Relaxed structures from a DFT study of CH3C(C)CH2 adsorbed on Al/Co-terminated CoAl(110)

They can include metastable forms and reference structures, such as a clean host or a free molecule. Learned potentials proposed many of the starting structures, and made any amorphous part.

A slab (Al32C4Co32H5), relaxed in rev-vdW-DF2 with the first 32 atoms held:
73
Lattice="9.8332 0 0 -3.2777 9.2708 0 0 0 22.5" pbc="T T F"
Al 0 0 6
Co 2.458 0 6
Al 4.917 0 6
Co 7.375 0 6
Co -0.819 2.318 6
Al 1.639 2.318 6
Co 4.097 2.318 6
Al 6.555 2.318 6
Al -1.639 4.635 6
Co 0.819 4.635 6
Al 3.278 4.635 6
Co 5.736 4.635 6
Co -2.458 6.953 6
Al 0 6.953 6
Co 2.458 6.953 6
Al 4.917 6.953 6
Co 0.819 1.159 8.007
Al 3.278 1.159 8.007
Co 5.736 1.159 8.007
Al 8.194 1.159 8.007
Al 0 3.477 8.007
Co 2.458 3.477 8.007
Al 4.917 3.477 8.007
Co 7.375 3.477 8.007
Co -0.819 5.794 8.007
Al 1.639 5.794 8.007
Co 4.097 5.794 8.007
Al 6.555 5.794 8.007
Al -1.639 8.112 8.007
Co 0.819 8.112 8.007
Al 3.278 8.112 8.007
Co 5.736 8.112 8.007
Co 7.37 0.008 9.994
Al 1.643 2.315 10.006
Co 4.1 2.315 9.991
Al 6.549 2.312 10.031
Co 8.995 2.333 10.028
Al 3.27 4.638 10.008
Co 5.758 4.623 10.029
Al 8.186 4.623 10.012
Co 0.794 4.654 10.018
Co -2.436 6.94 10.007
Al 0.008 6.966 10.014
Co 2.455 6.957 9.997
Al 4.912 6.961 10.005
Al -3.273 9.267 10.005
Co -0.816 9.265 9.996
Al 1.637 9.269 10.021
Co 0.821 1.153 11.925
Co 2.456 3.476 11.928
Co 4.093 5.802 11.928
Co 0.82 8.11 11.95
Co 5.731 8.127 11.925
Co 5.708 1.157 11.95
Co -0.853 5.732 12.031
Al 8.22 1.131 12.091
Al 3.26 1.156 12.14
Al 0.077 3.443 12.105
Al 4.846 3.492 12.085
Al 1.659 5.79 12.127
Al 6.502 5.862 12.075
Al -1.653 8.114 12.133
Al 3.282 8.111 12.137
Co 7.306 3.41 12.182
C -1.514 4.691 13.298
C 7.516 2.532 14.071
C 7.475 3.983 14.174
H 8.489 2.055 14.275
H 6.693 2.001 14.565
H 6.354 5.711 14.889
C 6.533 4.656 15.142
H 5.564 4.136 15.178
H 6.977 4.615 16.151

A slab (Al32C4Co32H5), relaxed in rev-vdW-DF2 with the first 32 atoms held:
73
Lattice="9.8332 0 0 -3.2777 9.2708 0 0 0 22.5" pbc="T T F"
Al 0 0 6
Co 2.458 0 6
Al 4.917 0 6
Co 7.375 0 6
Co -0.819 2.318 6
Al 1.639 2.318 6
Co 4.097 2.318 6
Al 6.555 2.318 6
Al -1.639 4.635 6
Co 0.819 4.635 6
Al 3.278 4.635 6
Co 5.736 4.635 6
Co -2.458 6.953 6
Al 0 6.953 6
Co 2.458 6.953 6
Al 4.917 6.953 6
Co 0.819 1.159 8.007
Al 3.278 1.159 8.007
Co 5.736 1.159 8.007
Al 8.194 1.159 8.007
Al 0 3.477 8.007
Co 2.458 3.477 8.007
Al 4.917 3.477 8.007
Co 7.375 3.477 8.007
Co -0.819 5.794 8.007
Al 1.639 5.794 8.007
Co 4.097 5.794 8.007
Al 6.555 5.794 8.007
Al -1.639 8.112 8.007
Co 0.819 8.112 8.007
Al 3.278 8.112 8.007
Co 5.736 8.112 8.007
Co 2.45 0.009 10.01
Co 7.381 -0.001 10.001
Co -0.808 2.313 10.01
Al 1.639 2.318 9.989
Co 4.086 2.322 10.01
Al 6.555 2.318 10.009
Co 0.827 4.627 10.009
Al 3.282 4.642 10.015
Co 5.73 4.636 10.002
Al 8.188 4.64 10.021
Co 2.461 6.947 10.001
Co -2.461 6.959 10.001
Al 0 6.953 10.009
Al 4.916 6.953 10.022
Al 1.645 9.266 10.021
Al 6.551 9.264 10.016
Co 5.761 1.172 11.937
Co 7.351 3.464 11.937
Co -0.815 5.822 11.937
Co 4.091 5.785 11.949
Co 0.815 8.085 11.937
Co 5.742 8.121 11.95
Co 0.883 1.249 12.011
Co 2.396 3.389 12.001
Al 3.353 1.108 12.149
Al 8.216 1.169 12.147
Al -0.073 3.532 12.149
Al 6.561 5.79 12.134
Al -1.637 8.136 12.147
Al 3.271 8.116 12.134
Al 4.893 3.466 12.151
Al 1.637 5.769 12.15
C 1.638 2.322 13.303
C 1.618 2.303 14.761
H 2.807 4.058 14.954
H -0.196 1.199 15.147
H 1.263 0.212 15.16
C 0.862 1.195 15.453
C 2.263 3.263 15.465
H 0.92 1.296 16.545
H 2.254 3.264 16.557

A slab (Al32C4Co32H5), relaxed in rev-vdW-DF2 with the first 32 atoms held:
73
Lattice="9.8332 0 0 -3.2777 9.2708 0 0 0 22.5" pbc="T T F"
Al 0 0 6
Co 2.458 0 6
Al 4.917 0 6
Co 7.375 0 6
Co -0.819 2.318 6
Al 1.639 2.318 6
Co 4.097 2.318 6
Al 6.555 2.318 6
Al -1.639 4.635 6
Co 0.819 4.635 6
Al 3.278 4.635 6
Co 5.736 4.635 6
Co -2.458 6.953 6
Al 0 6.953 6
Co 2.458 6.953 6
Al 4.917 6.953 6
Co 0.819 1.159 8.007
Al 3.278 1.159 8.007
Co 5.736 1.159 8.007
Al 8.194 1.159 8.007
Al 0 3.477 8.007
Co 2.458 3.477 8.007
Al 4.917 3.477 8.007
Co 7.375 3.477 8.007
Co -0.819 5.794 8.007
Al 1.639 5.794 8.007
Co 4.097 5.794 8.007
Al 6.555 5.794 8.007
Al -1.639 8.112 8.007
Co 0.819 8.112 8.007
Al 3.278 8.112 8.007
Co 5.736 8.112 8.007
Al 4.914 0.011 10.032
Co 7.367 0.003 9.996
Al 1.639 2.323 10.043
Co 4.073 2.326 10.03
Al 6.545 2.313 10.017
Co 9.004 2.306 9.979
Co 0.81 4.642 9.997
Al 3.291 4.627 10.023
Co 5.742 4.631 9.996
Al 8.184 4.624 10.011
Co -2.432 6.94 10.02
Al -0.004 6.955 9.992
Co 2.457 6.976 9.99
Al 4.934 6.965 9.995
Co -0.807 9.264 10.027
Al 6.554 9.267 10.016
Co 0.797 1.146 11.944
Co 7.359 3.455 11.939
Co 4.188 5.838 11.903
Co 5.733 8.101 11.943
Co 5.723 1.168 11.956
Al -0.035 3.45 12.021
Co 2.442 3.531 12.049
Co -0.787 5.799 12.018
Al 1.786 5.769 11.968
Co 0.781 8.001 12.044
Al 8.184 1.139 12.147
Al 3.255 1.159 12.148
Al 4.916 3.49 12.136
Al 6.586 5.796 12.139
Al 3.286 8.128 12.137
Al -1.691 8.137 12.166
C 0.262 6.781 13.248
C 1.578 4.696 13.847
C 0.264 5.543 13.925
H 1.412 3.716 14.318
H 2.373 5.192 14.435
H -0.908 4.252 15.209
C -0.574 5.3 15.164
H -1.46 5.948 15.177
H 0.032 5.504 16.064

A slab (Al32C4Co32H5), relaxed in rev-vdW-DF2 with the first 32 atoms held:
73
Lattice="9.8332 0 0 -3.2777 9.2708 0 0 0 22.5" pbc="T T F"
Al 0 0 6
Co 2.458 0 6
Al 4.917 0 6
Co 7.375 0 6
Co -0.819 2.318 6
Al 1.639 2.318 6
Co 4.097 2.318 6
Al 6.555 2.318 6
Al -1.639 4.635 6
Co 0.819 4.635 6
Al 3.278 4.635 6
Co 5.736 4.635 6
Co -2.458 6.953 6
Al 0 6.953 6
Co 2.458 6.953 6
Al 4.917 6.953 6
Co 0.819 1.159 8.007
Al 3.278 1.159 8.007
Co 5.736 1.159 8.007
Al 8.194 1.159 8.007
Al 0 3.477 8.007
Co 2.458 3.477 8.007
Al 4.917 3.477 8.007
Co 7.375 3.477 8.007
Co -0.819 5.794 8.007
Al 1.639 5.794 8.007
Co 4.097 5.794 8.007
Al 6.555 5.794 8.007
Al -1.639 8.112 8.007
Co 0.819 8.112 8.007
Al 3.278 8.112 8.007
Co 5.736 8.112 8.007
Al 0 0 10.022
Co 2.455 0.006 10.001
Al 4.916 0 10.008
Co -0.814 2.317 10.001
Al 1.633 2.311 10.015
Co 4.088 2.327 10.009
Al 6.561 2.313 10.021
Al -1.639 4.636 10.009
Co 0.831 4.631 10.01
Al 3.278 4.636 9.989
Co 5.724 4.64 10.011
Co 2.465 6.944 10.008
Al -0.007 6.958 10.021
Al 4.92 6.959 10.017
Co 7.368 6.954 10.002
Co 4.1 9.265 10.001
Co 5.731 1.131 11.938
Co 0.825 1.167 11.949
Co 7.399 3.489 11.938
Co -0.843 5.781 11.937
Co 0.824 8.14 11.936
Co 5.73 8.103 11.95
Co 2.521 3.564 12.008
Co 4.035 5.704 12.005
Al 3.279 1.182 12.146
Al 8.188 1.163 12.134
Al 4.991 3.423 12.147
Al 0.021 3.487 12.147
Al 1.566 5.85 12.149
Al -1.633 8.108 12.134
Al 3.275 8.085 12.147
Al 6.533 5.784 12.154
C 3.265 4.64 13.303
C 3.215 4.626 14.76
H 4.061 6.57 14.964
H 1.622 3.212 15.109
H 3.237 2.509 15.175
C 2.653 3.404 15.444
C 3.641 5.698 15.469
H 2.664 3.519 16.536
H 3.575 5.718 16.558

A slab (Al32C4Co32H5), relaxed in rev-vdW-DF2 with the first 32 atoms held:
73
Lattice="9.8332 0 0 -3.2777 9.2708 0 0 0 22.5" pbc="T T F"
Al 0 0 6
Co 2.458 0 6
Al 4.917 0 6
Co 7.375 0 6
Co -0.819 2.318 6
Al 1.639 2.318 6
Co 4.097 2.318 6
Al 6.555 2.318 6
Al -1.639 4.635 6
Co 0.819 4.635 6
Al 3.278 4.635 6
Co 5.736 4.635 6
Co -2.458 6.953 6
Al 0 6.953 6
Co 2.458 6.953 6
Al 4.917 6.953 6
Co 0.819 1.159 8.007
Al 3.278 1.159 8.007
Co 5.736 1.159 8.007
Al 8.194 1.159 8.007
Al 0 3.477 8.007
Co 2.458 3.477 8.007
Al 4.917 3.477 8.007
Co 7.375 3.477 8.007
Co -0.819 5.794 8.007
Al 1.639 5.794 8.007
Co 4.097 5.794 8.007
Al 6.555 5.794 8.007
Al -1.639 8.112 8.007
Co 0.819 8.112 8.007
Al 3.278 8.112 8.007
Co 5.736 8.112 8.007
Al 0.02 0.009 10.047
Co 2.472 0.022 9.986
Al 4.93 0.011 10.007
Co -0.816 2.319 10.004
Al 1.64 2.344 9.994
Co 4.091 2.323 9.992
Al 6.556 2.288 9.983
Al -1.634 4.632 10.039
Co 5.709 4.6 9.957
Co 0.789 4.67 10.036
Co 2.467 6.946 10.02
Al 4.919 6.929 10.013
Al -0.01 6.967 10.043
Co 7.364 6.967 9.992
Co 4.142 9.236 10.025
Al 3.265 4.642 10.053
Co 5.782 1.163 11.934
Co 0.862 1.279 11.931
Co 7.346 3.326 11.919
Al 6.511 5.511 11.932
Co 0.88 8.15 11.931
Co 2.398 3.475 11.951
Co 4.133 5.851 12.045
Al 8.249 1.102 12.129
Al 4.858 3.435 12.13
Al 1.619 5.812 12.143
Co -0.943 5.933 12.08
Co 5.81 7.978 12.073
Al 3.279 8.155 12.1
Al -1.506 8.325 12.098
Al 3.335 1.203 12.164
Al -0.061 3.546 12.161
C 7.325 6.887 13.081
H 4.69 5.963 13.747
C 4.921 7.102 13.738
C 6.341 7.431 13.972
H 4.23 7.599 14.435
H -2.228 8.894 14.95
C 6.681 8.328 15.134
H 5.867 9.036 15.348
H 6.835 7.71 16.036
